Relaxed crystal structures

Mn6Sn2B (Fm-3m), relaxed in r2SCAN:
{"group": "Fm-3m", "cell": {"a": 8.161}, "sites": [["Mn", "24e", 0.2549, 0, 0], ["Sn", "8c", 0.25, 0.25, 0.25], ["B", "4a", 0, 0, 0]]}

Mn6Ga2B (I4/mmm), relaxed in r2SCAN:
{"group": "I4/mmm", "cell": {"a": 5.661, "c": 7.562}, "sites": [["Mn", "4e", 0, 0, 0.2678], ["Mn", "8h", 0.2543, 0.2543, 0], ["Ga", "4d", 0, 0.5, 0.25], ["B", "2a", 0, 0, 0]]}

Mn6Ge2B (Fm-3m), relaxed in r2SCAN:
{"group": "Fm-3m", "cell": {"a": 7.874}, "sites": [["Mn", "24e", 0.2575, 0, 0], ["Ge", "8c", 0.25, 0.25, 0.25], ["B", "4a", 0, 0, 0]]}

Mn6B2C (C2/m), relaxed in r2SCAN:
{"group": "C2/m", "cell": {"a": 9.167, "b": 2.949, "c": 6.832, "beta": 90.17}, "sites": [["Mn", "4i", 0.6397, 0, 0.0575], ["Mn", "4i", 0.9254, 0, 0.2642], ["Mn", "4i", 0.6419, 0, 0.4353], ["B", "4i", 0.2594, 0, 0.2459], ["C", "2a", 0, 0, 0]]}

Mn6In2B (Fm-3m), relaxed in r2SCAN:
{"group": "Fm-3m", "cell": {"a": 8.181}, "sites": [["Mn", "24e", 0.2563, 0, 0], ["In", "8c", 0.25, 0.25, 0.25], ["B", "4a", 0, 0, 0]]}

Mn3InB (Pm-3m), relaxed in r2SCAN:
{"group": "Pm-3m", "cell": {"a": 4.154}, "sites": [["Mn", "3c", 0, 0.5, 0.5], ["In", "1a", 0, 0, 0], ["B", "1b", 0.5, 0.5, 0.5]]}

Mn12In4B3 (Im-3m), relaxed in r2SCAN:
{"group": "Im-3m", "cell": {"a": 8.244}, "sites": [["Mn", "12e", 0.2465, 0, 0], ["Mn", "12d", 0.25, 0, 0.5], ["In", "8c", 0.25, 0.25, 0.25], ["B", "6b", 0, 0.5, 0.5]]}

Mn3CdB (Pm-3m), relaxed in r2SCAN:
{"group": "Pm-3m", "cell": {"a": 4.147}, "sites": [["Mn", "3c", 0, 0.5, 0.5], ["Cd", "1a", 0, 0, 0], ["B", "1b", 0.5, 0.5, 0.5]]}

Mn6In2B (P-3m1), relaxed in r2SCAN:
{"group": "P-3m1", "cell": {"a": 5.77, "c": 4.685}, "sites": [["Mn", "6i", 0.8347, 0.1653, 0.2583], ["In", "2d", "1/3", "2/3", 0.2445], ["B", "1a", 0, 0, 0]]}

Mn3Zn3B (Fd-3m), relaxed in r2SCAN:
{"group": "Fd-3m", "origin": 2, "cell": {"a": 11.297}, "sites": [["Mn", "48f", 0.3187, 0.125, 0.125], ["Zn", "32e", 0.2876, 0.2876, 0.2876], ["Zn", "16d", 0.5, 0.5, 0.5], ["B", "16c", 0, 0, 0]]}
